Relaxed crystal structures

Ag2MgSiS4 (I-42m), relaxed in r2SCANh:
{"group": "I-42m", "cell": {"a": 5.465, "c": 11.61}, "sites": [["Ag", "4d", 0, 0.5, 0.25], ["Mg", "2a", 0, 0, 0], ["Si", "2b", 0, 0, 0.5], ["S", "8i", 0.2234, 0.2234, 0.3921]]}

Ag2MgSiS4 (Pc), relaxed in r2SCANh:
{"group": "Pn", "cell": {"a": 6.512, "b": 6.724, "c": 7.932, "beta": 90.33}, "sites": [["Ag", "2a", 0, 0.3192, 0.25], ["Ag", "2a", -0.015, 0.8502, 0.0011], ["Mg", "2a", -0.0127, 0.3175, 0.7422], ["Si", "2a", -0.0159, 0.8183, 0.4959], ["S", "2a", 0.3856, 0.3314, 0.2185], ["S", "2a", 0.3632, 0.3204, 0.7755], ["S", "2a", 0.3773, 0.8825, 0.002], ["S", "2a", 0.3102, 0.8073, 0.4891]]}

Mg2CdSe3 (Cc), relaxed in r2SCANh:
{"group": "Cc", "cell": {"a": 7.345, "b": 12.722, "c": 7.35, "beta": 109.49}, "sites": [["Mg", "4a", 0, 0.0829, 0], ["Mg", "4a", 0.0018, 0.2487, 0.5], ["Cd", "4a", 0.0017, 0.4151, 0.001], ["Se", "4a", 0.3708, 0.0874, 0.1185], ["Se", "4a", 0.3731, 0.255, 0.6288], ["Se", "4a", 0.3848, 0.4169, 0.129]]}

Mg4TeSe2S (P-4m2), relaxed in r2SCANh:
{"group": "P-4m2", "cell": {"a": 4.264, "c": 11.849}, "sites": [["Mg", "2g", 0, 0.5, 0.1464], ["Mg", "2g", 0, 0.5, 0.608], ["Te", "1a", 0, 0, 0], ["Se", "2f", 0.5, 0.5, 0.27], ["S", "1d", 0, 0, 0.5]]}

Mg4TeSe2S (Pmn21), relaxed in r2SCANh:
{"group": "Pmn2_1", "cell": {"a": 8.51, "b": 7.383, "c": 6.851}, "sites": [["Mg", "4b", 0.2315, 0.3365, 0.375], ["Mg", "2a", 0, 0.8509, 0.4089], ["Mg", "2a", 0, 0.1926, 0.8587], ["Te", "2a", 0, 0.8415, 0.0008], ["Se", "4b", 0.2522, 0.3352, -0.0006], ["S", "2a", 0, 0.1754, 0.5]]}
